Relaxed point defects in Hf2TiNb4C5 (P-1)

Each is one defect in a periodic cell, named by the atoms that it adds and removes. Nearby atoms may have rearranged, and its site needn't be the most stable one. Unless it was free, the lattice is the bulk crystal's, which may come from another functional.

One C vacancy (C29Hf12Nb24Ti6), relaxed in r2SCAN:
71
Lattice="-7.2812 4.3564 5.3415 5.6528 -6.5065 5.3269 4.2731 11.948 -5.3274" pbc="T T T"
Nb 3.396 10.047 -3.099
C 1.638 8.697 -2.651
Nb 5.341 7.337 -2.204
C 3.536 6.201 -1.877
C 2.543 11.631 -1.878
Hf 1.742 4.966 -1.481
Hf 0.756 10.414 -1.487
Nb 2.501 7.919 -0.849
C 0.715 6.684 -0.382
C 6.223 6.707 -0.389
C -0.245 12.144 -0.387
Ti 4.44 5.438 0.01
Ti 3.468 10.864 0.004
C 2.68 4.158 0.4
C 8.177 4.173 0.401
C 1.708 9.597 0.399
Nb 0.935 2.845 0.826
Nb 6.401 2.949 0.881
Nb -0.079 8.349 0.89
Nb 5.434 8.38 0.866
Nb -1.062 13.8 0.878
Hf 2.714 0.456 1.502
Hf 1.683 5.894 1.508
Hf 7.177 5.902 1.497
Hf 0.697 11.325 1.5
C 0.927 -0.773 1.882
C 5.381 4.68 1.888
C -1.089 10.113 1.894
Nb -1.83 3.54 2.211
Nb 3.552 3.551 2.228
Nb -2.891 8.975 2.231
Nb 2.587 8.962 2.219
C -3.575 2.202 2.663
C 1.814 2.18 2.661
C 0.804 7.605 2.675
Nb 0.077 0.833 3.107
Nb 5.532 0.832 3.097
Nb 4.537 6.273 3.108
Nb -1.004 6.365 3.202
C 3.724 -0.31 3.435
C -2.72 5.124 3.455
C 2.719 5.134 3.453
C 1.73 10.557 3.453
Hf 1.947 -1.543 3.832
Hf -4.496 3.898 3.838
Hf -0.049 9.343 3.847
Hf 0.939 3.891 3.877
Nb 3.75 -3.998 4.455
Nb -2.725 1.422 4.468
Nb 2.708 1.434 4.46
Nb 1.696 6.845 4.455
Nb -3.761 6.867 4.478
C 0.946 0.192 4.938
C -5.528 5.609 4.947
C -0.066 5.637 4.965
Ti 4.61 -1.034 5.26
Ti -1.806 4.382 5.322
Ti 3.646 4.366 5.333
Ti 2.655 9.763 5.335
C 2.933 -2.328 5.717
C -3.563 3.087 5.726
C 1.889 3.102 5.722
Nb 0.112 1.848 6.21
Hf 1.911 -0.614 6.828
Hf 0.882 4.822 6.846
C 0.119 -1.851 7.21
C -0.897 3.599 7.224
Nb -2.691 2.461 7.544
C -4.447 1.101 7.996
C 1.004 1.104 8.004
Nb -0.742 -0.274 8.427
